Relaxed structures from a DFT study of an adlayer of atomic Zn on W(110)

They can include metastable forms and reference structures, such as a clean host or a free molecule. Learned potentials proposed many of the starting structures, and made any amorphous part.

A slab (W64Zn20), relaxed in rev-vdW-DF2 with the first 32 atoms held:
84
Lattice="10.9878 0 0 -3.6626 10.3594 0 0 0 22.5" pbc="T T F"
W 0 0 6
W 2.747 0 6
W 5.494 0 6
W 8.241 0 6
W -0.916 2.59 6
W 1.831 2.59 6
W 4.578 2.59 6
W 7.325 2.59 6
W -1.831 5.18 6
W 0.916 5.18 6
W 3.663 5.18 6
W 6.41 5.18 6
W -2.747 7.769 6
W 0 7.769 6
W 2.747 7.769 6
W 5.494 7.769 6
W 0.916 1.295 8.243
W 3.663 1.295 8.243
W 6.41 1.295 8.243
W 9.156 1.295 8.243
W 0 3.885 8.243
W 2.747 3.885 8.243
W 5.494 3.885 8.243
W 8.241 3.885 8.243
W -0.916 6.475 8.243
W 1.831 6.475 8.243
W 4.578 6.475 8.243
W 7.325 6.475 8.243
W -1.831 9.064 8.243
W 0.916 9.064 8.243
W 3.663 9.064 8.243
W 6.41 9.064 8.243
W 2.747 -0.001 10.47
W 5.497 0.011 10.492
W 8.236 0 10.495
W -0.913 2.595 10.485
W 1.827 2.585 10.492
W 4.566 2.582 10.492
W 7.317 2.588 10.466
W -1.819 5.187 10.492
W 0.917 5.162 10.503
W 3.663 5.178 10.47
W 6.409 5.191 10.462
W 0.005 7.757 10.47
W 2.752 7.774 10.471
W 5.499 7.789 10.505
W 8.239 7.766 10.486
W 7.315 10.353 10.494
W 5.475 3.897 12.628
W 8.219 3.881 12.634
W 3.633 1.244 12.715
W 0.897 1.273 12.683
W 6.414 1.343 12.736
W 9.152 1.312 12.675
W 2.761 3.879 12.729
W -0.883 6.468 12.734
W 1.848 6.455 12.652
W 4.616 6.518 12.671
W 7.328 6.471 12.695
W 0.906 9.037 12.65
W -1.809 9.07 12.667
W 3.631 9.059 12.718
W -0.018 3.865 12.758
W 6.408 9.08 12.776
Zn 4.638 2.546 14.828
Zn 1.843 10.349 14.849
Zn 8.082 0.139 14.863
Zn 1.875 2.506 14.898
Zn 1.535 5.057 14.917
Zn 4.094 5.124 14.889
Zn 8.788 5.214 14.879
Zn -2.506 7.696 14.877
Zn 8.456 2.649 15.023
Zn 1.84 7.695 15
Zn 6.529 4.157 15.068
Zn 4.306 7.967 15.101
Zn -0.302 8.885 15.098
Zn -2.325 10.25 15.087
Zn 10.44 1.312 15.182
Zn 6.262 6.611 15.238
Zn -0.256 6.468 15.895
Zn 6.461 9.154 15.877
Zn -0.352 3.736 15.958
Zn 3.412 0.807 16.225

A slab (W64Zn20), relaxed in rev-vdW-DF2 with the first 32 atoms held:
84
Lattice="10.9878 0 0 -3.6626 10.3594 0 0 0 22.5" pbc="T T F"
W 0 0 6
W 2.747 0 6
W 5.494 0 6
W 8.241 0 6
W -0.916 2.59 6
W 1.831 2.59 6
W 4.578 2.59 6
W 7.325 2.59 6
W -1.831 5.18 6
W 0.916 5.18 6
W 3.663 5.18 6
W 6.41 5.18 6
W -2.747 7.769 6
W 0 7.769 6
W 2.747 7.769 6
W 5.494 7.769 6
W 0.916 1.295 8.243
W 3.663 1.295 8.243
W 6.41 1.295 8.243
W 9.156 1.295 8.243
W 0 3.885 8.243
W 2.747 3.885 8.243
W 5.494 3.885 8.243
W 8.241 3.885 8.243
W -0.916 6.475 8.243
W 1.831 6.475 8.243
W 4.578 6.475 8.243
W 7.325 6.475 8.243
W -1.831 9.064 8.243
W 0.916 9.064 8.243
W 3.663 9.064 8.243
W 6.41 9.064 8.243
W 2.739 0.002 10.481
W 5.482 0.006 10.471
W 8.232 0.006 10.486
W -0.91 2.589 10.458
W 1.845 2.581 10.492
W 4.574 2.593 10.533
W 7.315 2.599 10.471
W -1.815 5.194 10.486
W 0.931 5.169 10.49
W 3.675 5.17 10.492
W 6.405 5.186 10.481
W -0.008 7.749 10.486
W -2.747 7.77 10.484
W 2.75 7.764 10.458
W 5.499 7.787 10.488
W 7.31 10.349 10.488
W 8.272 3.919 12.627
W 0.893 9.024 12.627
W 0.879 1.268 12.672
W 6.386 1.312 12.715
W 9.137 1.323 12.657
W 0.032 3.87 12.656
W 1.856 6.449 12.656
W 4.591 6.518 12.672
W 7.326 6.489 12.672
W -1.844 9.059 12.672
W 3.63 9.073 12.657
W 3.63 1.248 12.75
W 2.791 3.853 12.783
W 5.527 3.931 12.75
W -0.889 6.456 12.801
W 6.385 9.082 12.767
Zn 7.978 0.186 14.824
Zn 4.921 2.348 14.856
Zn 1.357 2.595 14.927
Zn 7.512 2.651 14.881
Zn 1.002 5.119 14.887
Zn 3.5 5.625 14.927
Zn -2.637 7.692 14.855
Zn 1.836 10.162 14.881
Zn -1.165 3.878 15.021
Zn 7.741 5.162 15.031
Zn 1.449 7.576 15.021
Zn -0.455 9.11 15.031
Zn 5.932 6.772 15.085
Zn -2.576 10.279 15.085
Zn 10.119 1.359 15.211
Zn 3.924 8.136 15.211
Zn 6.248 9.178 15.865
Zn 3.147 1.029 16.121
Zn 5.573 4.459 16.12
Zn 3.169 3.587 16.302

A slab (W64Zn21), relaxed in rev-vdW-DF2 with the first 32 atoms held:
85
Lattice="10.9878 0 0 -3.6626 10.3594 0 0 0 22.5" pbc="T T F"
W 0 0 6
W 2.747 0 6
W 5.494 0 6
W 8.241 0 6
W -0.916 2.59 6
W 1.831 2.59 6
W 4.578 2.59 6
W 7.325 2.59 6
W -1.831 5.18 6
W 0.916 5.18 6
W 3.663 5.18 6
W 6.41 5.18 6
W -2.747 7.769 6
W 0 7.769 6
W 2.747 7.769 6
W 5.494 7.769 6
W 0.916 1.295 8.243
W 3.663 1.295 8.243
W 6.41 1.295 8.243
W 9.156 1.295 8.243
W 0 3.885 8.243
W 2.747 3.885 8.243
W 5.494 3.885 8.243
W 8.241 3.885 8.243
W -0.916 6.475 8.243
W 1.831 6.475 8.243
W 4.578 6.475 8.243
W 7.325 6.475 8.243
W -1.831 9.064 8.243
W 0.916 9.064 8.243
W 3.663 9.064 8.243
W 6.41 9.064 8.243
W 5.498 -0.001 10.479
W 8.257 0.012 10.486
W 1.831 2.593 10.459
W 4.585 2.608 10.486
W 7.327 2.589 10.48
W 10.067 2.571 10.486
W -1.829 5.176 10.479
W 0.902 5.19 10.489
W 3.645 5.192 10.488
W 6.395 5.167 10.486
W -2.736 7.758 10.477
W 0.003 7.768 10.535
W 2.733 7.779 10.489
W 5.491 7.769 10.459
W -3.652 10.352 10.485
W -0.901 10.353 10.477
W 3.695 1.349 12.65
W 7.285 6.427 12.65
W 0.951 1.28 12.654
W 6.414 1.297 12.675
W -0.018 3.841 12.658
W 2.72 3.911 12.666
W 8.241 3.88 12.675
W 4.545 6.492 12.666
W -1.807 9.047 12.719
W 6.436 9.036 12.654
W 3.699 9.096 12.658
W 9.186 1.274 12.766
W 5.472 3.9 12.754
W -0.953 6.424 12.753
W 1.784 6.509 12.777
W 0.951 9.117 12.753
Zn -3.399 10.173 14.836
Zn 2.757 0.209 14.884
Zn 7.313 2.598 14.861
Zn 0.978 4.793 14.913
Zn 3.411 5.358 14.924
Zn 8.047 7.691 14.884
Zn 3.132 7.84 14.913
Zn -0.352 8.019 14.856
Zn 7.089 0.057 15.082
Zn 5.04 1.355 15.131
Zn 0.638 2.254 15.145
Zn 3.11 2.829 15.072
Zn 9.635 3.657 15.082
Zn 7.728 5.156 15.132
Zn 5.695 6.485 15.072
Zn 5.413 9.007 15.145
Zn 5.367 3.975 15.839
Zn 9.329 1.173 15.851
Zn -1.08 5.951 16.15
Zn 1.355 9.394 16.15
Zn 1.357 6.81 16.343

A slab (W64Zn21), relaxed in rev-vdW-DF2 with the first 32 atoms held:
85
Lattice="10.9878 0 0 -3.6626 10.3594 0 0 0 22.5" pbc="T T F"
W 0 0 6
W 2.747 0 6
W 5.494 0 6
W 8.241 0 6
W -0.916 2.59 6
W 1.831 2.59 6
W 4.578 2.59 6
W 7.325 2.59 6
W -1.831 5.18 6
W 0.916 5.18 6
W 3.663 5.18 6
W 6.41 5.18 6
W -2.747 7.769 6
W 0 7.769 6
W 2.747 7.769 6
W 5.494 7.769 6
W 0.916 1.295 8.243
W 3.663 1.295 8.243
W 6.41 1.295 8.243
W 9.156 1.295 8.243
W 0 3.885 8.243
W 2.747 3.885 8.243
W 5.494 3.885 8.243
W 8.241 3.885 8.243
W -0.916 6.475 8.243
W 1.831 6.475 8.243
W 4.578 6.475 8.243
W 7.325 6.475 8.243
W -1.831 9.064 8.243
W 0.916 9.064 8.243
W 3.663 9.064 8.243
W 6.41 9.064 8.243
W 5.492 0.012 10.497
W 8.234 0.004 10.491
W 1.828 2.585 10.489
W 4.565 2.583 10.5
W 7.311 2.589 10.471
W 10.068 2.594 10.479
W -1.819 5.182 10.497
W 0.913 5.165 10.5
W 3.663 5.18 10.461
W 6.414 5.189 10.46
W -2.741 7.764 10.491
W 0.004 7.755 10.471
W 2.754 7.777 10.46
W 5.508 7.79 10.495
W -0.91 10.357 10.478
W 7.319 10.35 10.493
W 5.471 3.912 12.641
W 1.865 6.462 12.641
W 4.624 6.539 12.64
W 0.895 1.266 12.67
W 3.636 1.252 12.744
W 6.392 1.342 12.746
W 9.142 1.32 12.679
W -0.031 3.846 12.744
W 2.75 3.889 12.713
W 8.205 3.861 12.658
W -0.866 6.473 12.746
W 7.344 6.467 12.695
W 0.906 9.023 12.658
W -1.803 9.06 12.678
W 3.649 9.079 12.696
W 6.417 9.076 12.773
Zn 4.331 2.893 14.838
Zn 1.294 5.047 14.84
Zn 8.111 0.186 14.9
Zn 1.788 2.527 14.901
Zn 8.831 5.21 14.856
Zn 3.833 5.41 14.879
Zn -2.528 7.71 14.899
Zn 1.964 10.068 14.854
Zn 10.468 1.338 15.114
Zn 6.505 4.163 15.091
Zn 6.181 6.652 15.127
Zn 1.758 7.524 15.089
Zn 4.215 8.043 15.125
Zn -2.229 10.315 15.114
Zn 8.461 2.675 15.156
Zn -0.298 8.869 15.157
Zn 6.493 9.182 15.838
Zn 3.619 0.856 16.105
Zn 6.252 1.815 16.101
Zn -0.4 3.702 16.098
Zn -0.37 6.496 16.094

A slab (W64Zn21), relaxed in rev-vdW-DF2 with the first 32 atoms held:
85
Lattice="10.9878 0 0 -3.6626 10.3594 0 0 0 22.5" pbc="T T F"
W 0 0 6
W 2.747 0 6
W 5.494 0 6
W 8.241 0 6
W -0.916 2.59 6
W 1.831 2.59 6
W 4.578 2.59 6
W 7.325 2.59 6
W -1.831 5.18 6
W 0.916 5.18 6
W 3.663 5.18 6
W 6.41 5.18 6
W -2.747 7.769 6
W 0 7.769 6
W 2.747 7.769 6
W 5.494 7.769 6
W 0.916 1.295 8.243
W 3.663 1.295 8.243
W 6.41 1.295 8.243
W 9.156 1.295 8.243
W 0 3.885 8.243
W 2.747 3.885 8.243
W 5.494 3.885 8.243
W 8.241 3.885 8.243
W -0.916 6.475 8.243
W 1.831 6.475 8.243
W 4.578 6.475 8.243
W 7.325 6.475 8.243
W -1.831 9.064 8.243
W 0.916 9.064 8.243
W 3.663 9.064 8.243
W 6.41 9.064 8.243
W 0 0.003 10.458
W 2.754 0.018 10.486
W 1.814 2.602 10.487
W 4.564 2.577 10.486
W 7.328 2.587 10.479
W 10.058 2.601 10.489
W -1.829 5.178 10.535
W 0.901 5.189 10.489
W 3.659 5.179 10.458
W 6.421 5.169 10.476
W -2.733 7.763 10.476
W 0.004 7.768 10.479
W 2.763 7.781 10.486
W 5.505 7.762 10.485
W 4.573 10.34 10.486
W 1.833 10.358 10.48
W 5.453 3.837 12.649
W -1.8 9.119 12.649
W 0.888 1.321 12.666
W 6.409 1.29 12.675
W 9.138 1.251 12.658
W 2.713 3.902 12.666
W 4.604 6.448 12.653
W 1.866 6.507 12.658
W 7.35 6.457 12.719
W 6.444 9.049 12.653
W 0.92 9.066 12.675
W 3.642 1.31 12.754
W 8.203 3.835 12.755
W -0.048 3.919 12.777
W -0.881 6.527 12.755
W 3.692 9.044 12.766
Zn 5.758 7.583 14.837
Zn 5.484 0.007 14.861
Zn 10.136 2.199 14.914
Zn 1.58 2.768 14.923
Zn 6.208 5.101 14.884
Zn 1.305 5.25 14.914
Zn 8.793 5.437 14.859
Zn -2.74 7.985 14.884
Zn 1.277 0.241 15.072
Zn 7.802 1.068 15.082
Zn 5.893 2.566 15.13
Zn 3.861 3.896 15.072
Zn 3.582 6.419 15.147
Zn 1.594 7.827 15.082
Zn -0.455 9.128 15.13
Zn 6.13 10.023 15.147
Zn 3.536 1.384 15.837
Zn 3.835 8.942 15.853
Zn 8.075 3.362 16.145
Zn -0.479 6.806 16.145
Zn -0.48 4.224 16.332

A slab (W64Zn21), relaxed in rev-vdW-DF2 with the first 32 atoms held:
85
Lattice="10.9878 0 0 -3.6626 10.3594 0 0 0 22.5" pbc="T T F"
W 0 0 6
W 2.747 0 6
W 5.494 0 6
W 8.241 0 6
W -0.916 2.59 6
W 1.831 2.59 6
W 4.578 2.59 6
W 7.325 2.59 6
W -1.831 5.18 6
W 0.916 5.18 6
W 3.663 5.18 6
W 6.41 5.18 6
W -2.747 7.769 6
W 0 7.769 6
W 2.747 7.769 6
W 5.494 7.769 6
W 0.916 1.295 8.243
W 3.663 1.295 8.243
W 6.41 1.295 8.243
W 9.156 1.295 8.243
W 0 3.885 8.243
W 2.747 3.885 8.243
W 5.494 3.885 8.243
W 8.241 3.885 8.243
W -0.916 6.475 8.243
W 1.831 6.475 8.243
W 4.578 6.475 8.243
W 7.325 6.475 8.243
W -1.831 9.064 8.243
W 0.916 9.064 8.243
W 3.663 9.064 8.243
W 6.41 9.064 8.243
W 5.48 0.011 10.489
W 8.223 0.013 10.487
W 1.842 2.579 10.476
W 4.581 2.588 10.535
W 7.311 2.599 10.489
W 10.069 2.589 10.459
W -1.815 5.191 10.486
W 0.926 5.172 10.485
W 3.676 5.173 10.476
W 6.413 5.179 10.479
W -2.745 7.768 10.479
W -0.006 7.75 10.486
W 2.747 7.772 10.459
W 5.5 7.788 10.486
W 7.31 10.347 10.486
W -0.913 10.356 10.479
W 0.875 1.247 12.649
W 4.61 6.529 12.65
W 9.122 1.312 12.666
W 0.026 3.856 12.654
W 2.77 3.868 12.719
W 8.276 3.916 12.657
W 1.866 6.459 12.654
W 7.329 6.476 12.674
W 0.898 9.02 12.657
W -1.831 9.06 12.674
W 3.635 9.09 12.666
W 3.625 1.244 12.752
W 6.362 1.329 12.778
W 5.528 3.936 12.753
W -0.887 6.454 12.765
W 6.388 9.08 12.754
Zn 1.18 4.993 14.836
Zn 7.991 0.176 14.923
Zn 1.636 2.51 14.884
Zn 7.717 2.658 14.914
Zn 4.223 2.839 14.855
Zn 3.673 5.389 14.884
Zn 8.231 7.777 14.86
Zn 1.897 9.968 14.912
Zn 10.272 1.305 15.073
Zn -0.996 3.828 15.145
Zn 8.004 5.236 15.08
Zn 5.956 6.538 15.132
Zn 1.553 7.432 15.146
Zn 4.024 8.009 15.072
Zn -0.437 8.837 15.081
Zn -2.347 10.334 15.132
Zn 6.284 9.153 15.839
Zn -0.742 6.353 15.851
Zn 3.5 0.771 16.149
Zn 5.932 4.212 16.145
Zn 5.936 1.63 16.338
